Relaxed surfaces of TiS4Li4 (I222)

Miller indices refer to the conventional cell with roughly a = 5.7 Å, b = 5.8 Å, c = 31.8 Å. A slab's termination, or an adsorbate's site, needn't be the most stable one. Unless it was free, the lattice is the bulk crystal's, which may come from another functional.

A (103) slab (36 Li, 36 S and 9 Ti atoms), relaxed in r2SCAN+rVV10 with the first 36 atoms held:
81
Lattice="5.7437 0 0 -2.8718 18.0321 0 0 0 30.3057" pbc="T T F"
S 1.526 10.34 11.849
S 4.321 4.207 11.885
S -1.259 16.352 11.87
Li 2.872 1.987 12.395
Li 0 8.429 12.63
Li 2.872 14.872 12.865
S 4.485 0.507 13.391
S 1.526 6.518 13.412
S -1.423 12.651 13.375
Li 0 4.406 13.711
Li 2.872 4.409 13.713
Li 0 16.785 13.905
Li 2.872 10.901 13.974
S 1.423 2.766 14.536
S 1.259 14.841 14.648
S 4.217 8.812 14.659
Ti 0 1.021 15.139
Li 0 7.057 15.153
Ti 2.872 7.057 15.153
Ti 0 13.094 15.167
S 4.217 5.303 15.646
S -1.613 17.306 15.657
S 1.423 11.349 15.769
Li 2.872 3.214 16.331
Li 2.872 15.362 16.4
Li 0 9.708 16.594
Li 2.872 9.706 16.593
S 4.321 1.464 16.931
S 1.526 7.597 16.894
S -1.259 13.608 16.915
Li 0 17.275 17.441
Li 0 5.686 17.675
Li 2.872 12.128 17.91
S -1.423 9.908 18.42
S 1.613 15.795 18.436
S 1.526 3.774 18.457
S 4.499 3.464 8.344
S 1.667 9.131 8.367
S -0.946 15.363 8.362
Li 2.9 7.086 8.725
Li 3.231 1.315 8.771
Li 0.058 13.322 8.771
Li 0.224 7.365 9.016
S -1.511 11.544 9.613
S 1.419 5.582 9.741
S 1.578 17.594 9.659
Li 3.079 15.75 9.871
Li 2.91 3.827 9.991
Li 0.075 9.901 9.99
Ti 0.023 3.78 10.099
Ti 2.921 9.803 10.104
Ti 0.183 15.918 10.175
S 1.43 2.049 10.395
S 4.316 8.015 10.557
S 1.494 14.051 10.631
Li 0.119 0.193 11.505
Li 2.971 6.23 11.507
Li 2.996 12.446 11.454
Li 0.124 12.434 11.7
Li -0.038 1.56 18.91
Li 2.894 1.734 18.865
Li 2.995 7.903 18.862
Li 0.121 14.011 18.906
S -1.277 17.989 19.379
S 4.361 6.142 19.712
S 1.435 12.094 19.87
Ti 3.092 16.31 20.111
Ti 2.932 4.365 20.175
Ti 0.039 10.367 20.211
Li 2.921 10.344 20.333
Li 0.098 4.144 20.416
Li 0.229 16.463 20.496
S 1.442 8.58 20.576
S 4.148 2.61 20.674
S -1.291 14.585 20.697
Li 0.273 6.747 21.252
Li 2.943 7.055 21.612
Li 3.185 12.906 21.587
S 1.715 5.044 21.942
S 2.017 16.99 21.856
S -1.22 10.717 21.954

A (001) slab (12 Li, 12 S and 3 Ti atoms), relaxed in r2SCAN+rVV10 with the first 13 atoms held:
27
Lattice="5.7437 0 0 0 5.7431 0 0 0 30.4829" pbc="T T F"
Li 0 2.872 12.224
Li 2.872 2.872 12.227
Li 2.872 0 12.428
S 4.217 1.6 13.936
S 1.526 4.143 13.936
Li 0 0 15.241
Li 0 2.872 15.241
Ti 2.872 2.872 15.241
S 1.526 1.6 16.547
S 4.217 4.143 16.547
Li 2.872 0 18.055
Li 0 2.872 18.259
Li 2.872 2.872 18.256
S 4.534 1.303 8.643
S 1.21 4.441 8.643
Li 2.872 2.872 9.313
Li 2.872 0 9.586
Ti 0 0 9.896
S 1.477 1.354 11.16
S 4.267 4.389 11.16
S 4.267 1.354 19.323
S 1.477 4.389 19.323
Ti 0 0 20.587
Li 2.872 0 20.897
Li 2.872 2.872 21.17
S 1.21 1.303 21.84
S 4.534 4.441 21.84

A (001) slab (24 Li, 24 S and 6 Ti atoms), relaxed in r2SCAN+rVV10 with the first 30 atoms held:
54
Lattice="5.7437 0 0 0 5.7431 0 0 0 46.3241" pbc="T T F"
Li 0 0 15.241
Li 0 2.872 15.241
Ti 2.872 2.872 15.241
S 1.526 1.6 16.547
S 4.217 4.143 16.547
Li 2.872 0 18.055
Li 0 2.872 18.259
Li 2.872 2.872 18.256
S 4.321 1.363 19.306
S 1.423 4.38 19.306
Ti 0 0 20.552
Li 2.872 2.872 21.014
S 1.259 1.29 21.838
S 4.485 4.453 21.838
Li 2.872 0 23.133
Li 0 2.872 23.191
S 4.131 1.581 24.486
S 1.613 4.162 24.486
Li 0 0 25.311
Ti 2.872 2.872 25.773
S 1.449 1.509 27.018
S 4.295 4.234 27.018
Li 0 0 28.068
Li 2.872 0 28.065
Li 0 2.872 28.269
S 4.398 1.272 29.777
S 1.345 4.471 29.777
Ti 0 0 31.083
Li 2.872 0 31.083
Li 2.872 2.872 31.083
S 4.55 1.327 8.697
S 1.194 4.416 8.697
Li 2.872 2.872 9.334
Li 2.872 0 9.617
Ti 0 0 9.942
S 1.512 1.299 11.203
S 4.232 4.444 11.203
Li 0 2.872 12.005
Li 2.872 2.872 12.221
Li 2.872 0 12.63
S 4.235 1.62 13.934
S 1.509 4.123 13.934
S 1.363 1.252 32.39
S 4.381 4.491 32.39
Li 0 2.872 33.694
Li 0 0 34.103
Li 2.872 0 34.319
S 4.384 1.572 35.121
S 1.36 4.171 35.121
Ti 2.872 2.872 36.382
Li 0 2.872 36.707
Li 0 0 36.99
S 1.678 1.544 37.627
S 4.066 4.199 37.627
